Relaxed structures from a DFT study of W on Hf's site in HfZrO4 (Pc)

They can include metastable forms and reference structures, such as a clean host or a free molecule. Learned potentials proposed many of the starting structures, and made any amorphous part.

A periodic cell (Hf23O96WZr24, net moment 2 μB), relaxed in DD-r2SCAN (20.5% exact exchange):
144
Lattice="-5.2573 -10.0683 5.0593 -5.2122 5.0342 -10.1186 5.2723 -5.0342 -10.1186" pbc="T T T"
Zr -0.1 -1.17 -17.693
O -1.351 -4.844 -16.43
O -1.353 0.19 -16.431
O -0.668 -2.178 -15.882
Hf -2.404 -6.205 -15.179
Hf 0.216 -3.866 -15.17
Hf -2.401 -1.169 -15.17
O -3.785 -5.22 -13.916
O -1.167 -4.845 -13.902
O -3.786 -0.187 -13.914
O -1.164 0.187 -13.914
O -4.513 -7.902 -13.361
O -1.886 -7.207 -13.398
O -4.513 -2.875 -13.365
O 0.729 -2.871 -13.363
O -1.893 -2.164 -13.361
Zr -2.734 -8.864 -12.615
Zr -5.35 -6.213 -12.635
Zr -0.134 -6.223 -12.635
Zr -2.74 -3.864 -12.634
Zr 2.499 -3.859 -12.642
Zr -0.12 -1.176 -12.643
Zr -2.741 1.18 -12.64
O -3.988 -10.232 -11.36
O -1.369 -9.888 -11.367
O -3.957 -5.239 -11.365
O 1.248 -5.219 -11.374
O 3.874 -4.848 -11.371
O -3.988 -0.185 -11.372
O -1.367 0.187 -11.372
O -1.372 -4.864 -11.345
O -3.309 -7.846 -10.802
O -5.933 -7.209 -10.821
O -0.72 -7.225 -10.848
O -3.31 -2.851 -10.829
O 1.935 -2.854 -10.821
O -5.927 -2.185 -10.824
O -0.688 -2.184 -10.829
O -3.308 2.184 -10.823
Hf -2.419 -11.241 -10.11
Hf -5.031 -8.876 -10.103
Hf 0.191 -8.896 -10.114
W -2.384 -6.179 -10.085
Hf 2.822 -6.204 -10.114
Hf -5.03 -3.877 -10.119
Hf 0.205 -3.86 -10.114
Hf -2.419 -1.17 -10.114
Hf -5.04 1.173 -10.113
O -1.178 -9.885 -8.851
O -3.805 -5.253 -8.868
O 1.433 -5.221 -8.856
O -6.424 -4.846 -8.855
O -1.21 -4.843 -8.863
O 4.062 -4.847 -8.854
O -3.803 -0.188 -8.855
O -6.422 0.187 -8.854
O -1.179 0.186 -8.857
O -3.795 -10.254 -8.848
O -1.904 -7.199 -8.395
O -1.908 -12.233 -8.302
O -4.537 -7.922 -8.277
O 0.709 -7.901 -8.309
O -7.153 -7.195 -8.306
O 3.334 -7.192 -8.303
O -4.531 -2.885 -8.309
O 0.704 -2.88 -8.301
O -7.152 -2.159 -8.303
O -1.912 -2.16 -8.303
O -4.53 2.167 -8.305
Zr -0.134 -11.251 -7.581
Zr -2.755 -8.889 -7.586
Zr 2.486 -8.886 -7.583
Zr -5.381 -6.216 -7.581
Zr -0.131 -6.206 -7.59
Zr -7.998 -3.856 -7.582
Zr -2.765 -3.86 -7.59
Zr 2.489 -3.854 -7.578
Zr -5.377 -1.182 -7.585
Zr -0.137 -1.179 -7.581
Zr -2.758 1.178 -7.582
O -4 -10.255 -6.314
O 1.236 -10.251 -6.315
O -1.385 -9.883 -6.314
O -9.248 -5.221 -6.308
O -4.007 -5.217 -6.318
O 1.234 -5.223 -6.316
O -6.628 -4.847 -6.31
O -1.383 -4.849 -6.321
O -4.005 -0.186 -6.314
O -1.383 0.186 -6.314
O -0.7 -12.25 -5.764
O -3.32 -7.882 -5.777
O 1.917 -7.883 -5.767
O -5.945 -7.213 -5.76
O -0.715 -7.227 -5.803
O -3.323 -2.854 -5.768
O 1.92 -2.854 -5.763
O -8.569 -2.847 -5.775
O -5.942 -2.181 -5.776
O -0.7 -2.179 -5.764
O -3.327 2.185 -5.768
Hf -2.431 -11.239 -5.053
Hf -5.054 -8.897 -5.058
Hf 0.186 -8.898 -5.057
Hf -2.435 -6.201 -5.056
Hf -5.06 -3.863 -5.053
Hf 0.186 -3.863 -5.054
Hf -2.437 -1.172 -5.055
Hf 0.19 -13.932 -5.049
Hf -7.678 -6.2 -5.045
O -3.816 -10.256 -3.796
O -1.192 -9.886 -3.797
O -9.053 -5.21 -3.782
O -3.813 -5.22 -3.798
O -6.432 -4.85 -3.79
O -1.193 -4.853 -3.798
O -3.818 -0.187 -3.797
O -1.196 0.185 -3.796
O -1.916 -7.201 -3.257
O -1.924 -12.229 -3.239
O -4.539 -7.906 -3.249
O -7.165 -7.198 -3.24
O -4.544 -2.873 -3.247
O 0.696 -2.874 -3.243
O -1.924 -2.163 -3.245
Zr -2.768 -8.891 -2.525
Zr -5.392 -6.215 -2.522
Zr -0.148 -6.216 -2.518
Zr -2.773 -3.855 -2.522
Zr -0.151 -1.179 -2.522
O -4.014 -10.256 -1.255
O -1.384 -9.877 -1.256
O -4.022 -5.218 -1.254
O -1.4 -4.848 -1.254
O -3.337 -7.887 -0.711
O -5.959 -7.218 -0.705
O -3.353 -2.845 -0.711
O -0.723 -2.184 -0.708
Hf -2.448 -11.236 0.004
Hf -5.07 -8.9 0.004
Hf -2.45 -6.205 0.005
O -3.833 -10.256 1.265
O -3.832 -5.216 1.262
O -4.558 -7.907 1.809

A periodic cell (Hf23O96WZr24, charge +2), relaxed in r2SCAN:
144
Lattice="-5.2808 -10.1022 5.078 -5.2348 5.0511 -10.1561 5.2962 -5.0511 -10.1561" pbc="T T T"
Zr -0.071 -1.144 -17.834
O -1.348 0.065 -16.482
O -1.31 -4.796 -16.441
O -0.597 -2.381 -15.847
Hf -2.412 -6.228 -15.241
W 0.234 -3.884 -15.233
Hf -2.472 -1.159 -15.184
O -3.743 -5.205 -13.962
O -1.03 -4.803 -14.04
O -1.165 0.182 -13.961
O -3.801 -0.185 -13.949
O 0.676 -2.93 -13.556
O -4.515 -7.924 -13.427
O -1.892 -7.17 -13.417
O -4.54 -2.865 -13.418
O -1.911 -2.154 -13.398
Zr -2.736 -8.897 -12.693
Zr -0.089 -6.25 -12.676
Zr -5.386 -6.239 -12.691
Zr 2.548 -3.874 -12.692
Zr -2.767 -3.832 -12.654
Zr -0.126 -1.172 -12.678
Zr -2.751 1.199 -12.668
O -4.001 -10.341 -11.406
O -1.371 -9.91 -11.412
O -4.02 -5.246 -11.409
O 1.269 -5.233 -11.422
O -1.376 -4.871 -11.449
O 3.889 -4.863 -11.409
O -4.014 -0.187 -11.38
O -1.37 0.179 -11.412
O -3.32 -7.93 -10.87
O -5.974 -7.289 -10.895
O -0.685 -7.244 -10.88
O -3.338 -2.857 -10.863
O 1.912 -2.826 -10.939
O -5.972 -2.2 -10.86
O -0.704 -2.206 -10.886
O -3.321 2.194 -10.85
Hf 0.206 -8.928 -10.153
Hf -2.429 -6.228 -10.165
Hf -5.077 -3.89 -10.155
Hf 0.21 -3.875 -10.156
Hf -2.416 -11.259 -10.14
Hf -5.057 -8.943 -10.15
Hf 2.84 -6.229 -10.147
Hf -2.431 -1.172 -10.144
Hf -5.063 1.177 -10.128
O -3.822 -10.31 -8.877
O -1.189 -9.926 -8.898
O -3.813 -5.247 -8.893
O 1.465 -5.234 -8.884
O -6.449 -4.868 -8.887
O -1.18 -4.867 -8.908
O 4.096 -4.845 -8.892
O -6.448 0.187 -8.865
O -1.185 0.2 -8.883
O -3.802 -0.197 -8.829
O -4.552 -7.939 -8.352
O -4.556 -2.887 -8.352
O 0.732 -2.881 -8.352
O -1.905 -2.178 -8.352
O -1.931 -12.271 -8.337
O 0.727 -7.929 -8.339
O -7.181 -7.22 -8.334
O -1.911 -7.225 -8.35
O 3.376 -7.211 -8.311
O -7.189 -2.154 -8.321
O -4.536 2.174 -8.31
Zr -0.128 -11.281 -7.609
Zr -2.769 -8.913 -7.608
Zr 2.494 -8.906 -7.619
Zr -5.391 -6.236 -7.612
Zr -0.138 -6.23 -7.614
Zr -8.032 -3.876 -7.619
Zr -2.766 -3.874 -7.629
Zr 2.508 -3.871 -7.595
Zr -5.417 -1.213 -7.619
Zr -0.132 -1.188 -7.618
Zr -2.745 1.199 -7.616
O -4.031 -10.28 -6.332
O 1.264 -10.285 -6.335
O -1.386 -9.91 -6.336
O -9.281 -5.227 -6.33
O -4.02 -5.224 -6.336
O 1.232 -5.241 -6.321
O -6.651 -4.853 -6.337
O -1.397 -4.856 -6.336
O -4.147 -0.08 -6.263
O -1.441 0.157 -6.329
O -0.71 -12.291 -5.799
O -3.34 -7.9 -5.797
O 1.959 -7.899 -5.788
O -5.974 -7.238 -5.784
O -0.696 -7.241 -5.788
O 1.933 -2.878 -5.783
O -8.6 -2.845 -5.791
O -3.365 -2.805 -5.835
O -5.978 -2.179 -5.797
O -0.696 -2.198 -5.782
O -3.391 2.114 -5.67
Hf 0.193 -13.958 -5.085
Hf -2.446 -11.27 -5.081
Hf -5.072 -8.919 -5.071
Hf 0.198 -8.922 -5.07
Hf -7.703 -6.215 -5.083
Hf -2.44 -6.226 -5.075
Hf -5.075 -3.875 -5.088
Hf 0.182 -3.881 -5.069
Hf -2.411 -1.209 -5.045
O -3.824 -10.286 -3.808
O -1.177 -9.919 -3.812
O -9.096 -5.233 -3.809
O -3.832 -5.232 -3.815
O -1.199 -4.86 -3.799
O -6.464 -4.846 -3.811
O -3.823 -0.149 -3.847
O -1.18 0.182 -3.798
O -1.932 -12.285 -3.28
O -4.572 -7.929 -3.258
O -7.215 -7.206 -3.25
O -1.94 -7.217 -3.255
O -4.549 -2.87 -3.28
O 0.698 -2.887 -3.249
O -1.931 -2.165 -3.25
Zr -2.785 -8.917 -2.528
Zr -5.415 -6.227 -2.54
Zr -0.164 -6.233 -2.511
Zr -2.779 -3.883 -2.528
Zr -0.13 -1.186 -2.52
O -4.058 -10.292 -1.252
O -1.418 -9.933 -1.255
O -4.045 -5.24 -1.256
O -1.411 -4.858 -1.237
O -3.369 -7.907 -0.704
O -6.039 -7.276 -0.735
O -3.353 -2.854 -0.711
O -0.708 -2.184 -0.681
Hf -2.465 -11.287 0.004
Hf -5.096 -8.93 0.006
Hf -2.469 -6.226 0.007
O -3.842 -10.297 1.271
O -3.85 -5.235 1.267
O -4.585 -7.932 1.814

A periodic cell (Hf23O96WZr24, charge +1, net moment 1 μB), relaxed in r2SCAN:
144
Lattice="-5.2808 -10.1022 5.078 -5.2348 5.0511 -10.1561 5.2962 -5.0511 -10.1561" pbc="T T T"
Zr -0.093 -1.191 -17.766
O -1.363 -4.863 -16.485
O -1.336 0.189 -16.491
O -0.676 -2.197 -15.945
Hf -2.416 -6.226 -15.232
Hf 0.202 -3.866 -15.216
Hf -2.408 -1.171 -15.229
O -3.799 -5.242 -13.965
O -1.163 -4.861 -13.971
O -3.791 -0.185 -13.964
O -1.142 0.176 -13.963
O -4.537 -7.94 -13.414
O -1.905 -7.219 -13.422
O -4.54 -2.884 -13.413
O 0.723 -2.902 -13.401
O -1.905 -2.174 -13.416
Zr -2.759 -8.91 -12.689
Zr -5.385 -6.234 -12.687
Zr -0.119 -6.237 -12.698
Zr -2.757 -3.869 -12.687
Zr 2.504 -3.875 -12.689
Zr -0.12 -1.198 -12.68
Zr -2.748 1.181 -12.685
O -3.96 -10.344 -11.372
O -1.445 -10.008 -11.374
O -4.011 -5.243 -11.408
O 1.261 -5.235 -11.42
O -1.375 -4.873 -11.413
O 3.882 -4.866 -11.412
O -4.015 -0.188 -11.408
O -1.378 0.184 -11.407
O -3.326 -7.918 -10.872
O -5.952 -7.253 -10.862
O -0.707 -7.277 -10.896
O -3.327 -2.863 -10.863
O 1.937 -2.848 -10.89
O -5.97 -2.201 -10.867
O -0.695 -2.196 -10.861
O -3.32 2.192 -10.86
Hf -5.049 -8.939 -10.156
Hf -2.432 -6.226 -10.156
Hf 2.843 -6.224 -10.15
Hf 0.204 -3.879 -10.155
Hf -2.433 -1.18 -10.152
Hf -5.063 1.173 -10.152
W -2.399 -11.286 -10.147
Hf 0.218 -8.911 -10.14
Hf -5.066 -3.879 -10.149
O -3.761 -10.353 -8.908
O -1.201 -9.916 -8.912
O -3.816 -5.25 -8.886
O 1.455 -5.24 -8.891
O -6.447 -4.866 -8.879
O -1.181 -4.865 -8.893
O 4.091 -4.868 -8.888
O -3.809 -0.192 -8.882
O -6.44 0.186 -8.882
O -1.184 0.191 -8.885
O -1.97 -12.212 -8.46
O -4.55 -7.965 -8.338
O 0.712 -7.937 -8.338
O -7.181 -7.221 -8.333
O -1.914 -7.221 -8.345
O 3.355 -7.219 -8.334
O -4.555 -2.881 -8.339
O 0.721 -2.882 -8.344
O -7.188 -2.166 -8.334
O -1.917 -2.165 -8.332
O -4.541 2.166 -8.334
Zr -0.114 -11.265 -7.618
Zr -2.762 -8.917 -7.617
Zr 2.509 -8.914 -7.605
Zr -5.397 -6.242 -7.609
Zr -0.133 -6.225 -7.609
Zr -8.032 -3.866 -7.605
Zr -2.77 -3.867 -7.615
Zr 2.507 -3.87 -7.613
Zr -5.393 -1.178 -7.603
Zr -0.129 -1.187 -7.614
Zr -2.75 1.18 -7.633
O -4.026 -10.284 -6.345
O 1.237 -10.289 -6.335
O -1.388 -9.916 -6.346
O -9.295 -5.237 -6.329
O -4.024 -5.232 -6.332
O 1.25 -5.239 -6.334
O -6.658 -4.861 -6.322
O -1.388 -4.856 -6.336
O -4.017 -0.121 -6.327
O -1.386 0.21 -6.328
O -0.729 -12.315 -5.848
O -3.339 -7.908 -5.79
O 1.93 -7.909 -5.784
O -5.968 -7.239 -5.785
O -0.705 -7.24 -5.79
O -8.612 -2.855 -5.787
O 1.932 -2.86 -5.792
O -3.346 -2.838 -5.798
O -5.967 -2.184 -5.785
O -0.7 -2.18 -5.781
O -3.318 2.31 -5.775
Hf 0.181 -13.979 -5.081
Hf -2.444 -11.272 -5.081
Hf -5.079 -8.929 -5.082
Hf 0.189 -8.92 -5.072
Hf -7.71 -6.227 -5.069
Hf -2.442 -6.223 -5.078
Hf -5.076 -3.873 -5.075
Hf 0.193 -3.874 -5.074
Hf -2.439 -1.17 -5.076
O -3.829 -10.29 -3.816
O -1.196 -9.917 -3.815
O -9.092 -5.237 -3.798
O -3.829 -5.244 -3.807
O -6.453 -4.85 -3.779
O -1.194 -4.86 -3.809
O -3.823 -0.184 -3.809
O -1.204 0.207 -3.8
O -1.925 -12.278 -3.28
O -4.578 -7.943 -3.25
O -7.19 -7.221 -3.264
O -1.939 -7.22 -3.262
O -4.561 -2.88 -3.265
O 0.702 -2.879 -3.26
O -1.934 -2.163 -3.263
Zr -2.783 -8.921 -2.536
Zr -5.405 -6.239 -2.542
Zr -0.153 -6.234 -2.533
Zr -2.782 -3.865 -2.535
Zr -0.151 -1.186 -2.532
O -4.037 -10.291 -1.255
O -1.412 -9.918 -1.253
O -4.066 -5.22 -1.255
O -1.417 -4.866 -1.252
O -3.392 -7.888 -0.721
O -6.041 -7.209 -0.659
O -3.352 -2.854 -0.704
O -0.719 -2.195 -0.711
Hf -2.456 -11.283 0.007
Hf -5.089 -8.94 0.007
Hf -2.459 -6.227 0.006
O -3.851 -10.28 1.265
O -3.841 -5.236 1.272
O -4.605 -7.927 1.818

A periodic cell (Hf23O96WZr24, net moment 2 μB), relaxed in r2SCAN:
144
Lattice="-5.2808 -10.1022 5.078 -5.2348 5.0511 -10.1561 5.2962 -5.0511 -10.1561" pbc="T T T"
Zr -0.098 -1.174 -17.76
O -1.36 -4.859 -16.487
O -1.362 0.19 -16.488
O -0.671 -2.189 -15.939
Hf -2.413 -6.226 -15.238
Hf 0.219 -3.879 -15.228
Hf -2.409 -1.174 -15.229
O -3.796 -5.24 -13.967
O -1.167 -4.859 -13.952
O -3.797 -0.19 -13.966
O -1.164 0.19 -13.965
O -4.536 -7.931 -13.411
O -1.898 -7.23 -13.45
O -4.536 -2.887 -13.416
O 0.729 -2.883 -13.413
O -1.905 -2.169 -13.411
Zr -2.744 -8.894 -12.664
Zr -5.372 -6.233 -12.685
Zr -0.133 -6.244 -12.684
Zr -2.75 -3.877 -12.683
Zr 2.512 -3.873 -12.691
Zr -0.119 -1.18 -12.692
Zr -2.752 1.183 -12.69
O -4.008 -10.265 -11.398
O -1.377 -9.921 -11.406
O -3.978 -5.258 -11.404
O 1.252 -5.236 -11.413
O -1.378 -4.877 -11.381
O 3.888 -4.863 -11.41
O -4.009 -0.186 -11.41
O -1.376 0.188 -11.411
O -0.721 -7.25 -10.886
O -5.959 -7.236 -10.859
O -3.325 -2.858 -10.867
O 1.943 -2.86 -10.86
O -5.954 -2.195 -10.863
O -0.691 -2.194 -10.867
O -3.323 2.194 -10.861
O -3.321 -7.868 -10.837
Hf 0.194 -8.926 -10.155
Hf 2.837 -6.225 -10.154
Hf -5.051 -3.89 -10.159
Hf 0.21 -3.872 -10.154
Hf -2.428 -1.175 -10.154
Hf -5.061 1.177 -10.152
Hf -2.428 -11.279 -10.149
Hf -5.052 -8.905 -10.141
W -2.392 -6.2 -10.125
O -3.806 -10.291 -8.879
O -1.178 -9.916 -8.883
O -3.818 -5.277 -8.901
O 1.445 -5.241 -8.889
O -6.447 -4.859 -8.887
O -1.211 -4.855 -8.894
O 4.085 -4.861 -8.886
O -3.815 -0.191 -8.888
O -6.446 0.19 -8.886
O -1.179 0.189 -8.889
O -1.916 -7.221 -8.432
O -1.919 -12.272 -8.334
O -4.561 -7.951 -8.308
O 0.709 -7.93 -8.341
O -7.188 -7.218 -8.337
O 3.345 -7.214 -8.335
O -4.554 -2.898 -8.341
O 0.704 -2.892 -8.332
O -7.187 -2.164 -8.335
O -1.924 -2.165 -8.334
O -4.554 2.172 -8.337
Zr -0.133 -11.289 -7.612
Zr -2.766 -8.918 -7.616
Zr 2.499 -8.916 -7.614
Zr -5.404 -6.237 -7.611
Zr -0.13 -6.227 -7.621
Zr -8.032 -3.869 -7.613
Zr -2.776 -3.873 -7.622
Zr 2.502 -3.867 -7.608
Zr -5.399 -1.186 -7.616
Zr -0.136 -1.183 -7.612
Zr -2.769 1.182 -7.613
O -4.021 -10.29 -6.333
O 1.238 -10.285 -6.335
O -1.394 -9.916 -6.334
O -9.292 -5.239 -6.327
O -4.028 -5.235 -6.338
O 1.237 -5.241 -6.336
O -6.661 -4.862 -6.33
O -1.393 -4.864 -6.34
O -4.026 -0.187 -6.335
O -1.392 0.188 -6.334
O -0.704 -12.295 -5.783
O -3.336 -7.905 -5.796
O 1.925 -7.907 -5.787
O -0.719 -7.255 -5.825
O -5.972 -7.24 -5.778
O -8.608 -2.854 -5.795
O -3.338 -2.861 -5.788
O 1.929 -2.861 -5.782
O -5.969 -2.191 -5.797
O -0.703 -2.189 -5.783
O -3.342 2.196 -5.788
Hf 0.192 -13.979 -5.07
Hf -2.441 -11.277 -5.074
Hf -5.076 -8.927 -5.079
Hf 0.188 -8.928 -5.079
Hf -7.711 -6.221 -5.066
Hf -2.444 -6.221 -5.077
Hf -5.081 -3.876 -5.075
Hf 0.188 -3.876 -5.075
Hf -2.447 -1.177 -5.076
O -3.828 -10.293 -3.809
O -1.192 -9.916 -3.811
O -9.087 -5.23 -3.795
O -3.825 -5.241 -3.812
O -6.456 -4.864 -3.804
O -1.193 -4.867 -3.812
O -3.83 -0.19 -3.811
O -1.196 0.188 -3.809
O -1.936 -12.269 -3.252
O -4.563 -7.935 -3.262
O -7.201 -7.22 -3.253
O -1.928 -7.224 -3.27
O -4.567 -2.885 -3.26
O 0.695 -2.886 -3.256
O -1.936 -2.168 -3.258
Zr -2.779 -8.921 -2.537
Zr -5.414 -6.236 -2.534
Zr -0.147 -6.237 -2.53
Zr -2.784 -3.868 -2.535
Zr -0.15 -1.183 -2.534
O -4.035 -10.292 -1.256
O -1.393 -9.91 -1.258
O -4.043 -5.236 -1.256
O -1.41 -4.864 -1.255
O -3.352 -7.911 -0.712
O -5.985 -7.246 -0.705
O -3.368 -2.851 -0.712
O -0.727 -2.194 -0.709
Hf -2.458 -11.273 0.001
Hf -5.092 -8.93 0.002
Hf -2.459 -6.227 0.003
O -3.845 -10.294 1.271
O -3.845 -5.236 1.267
O -4.582 -7.936 1.815
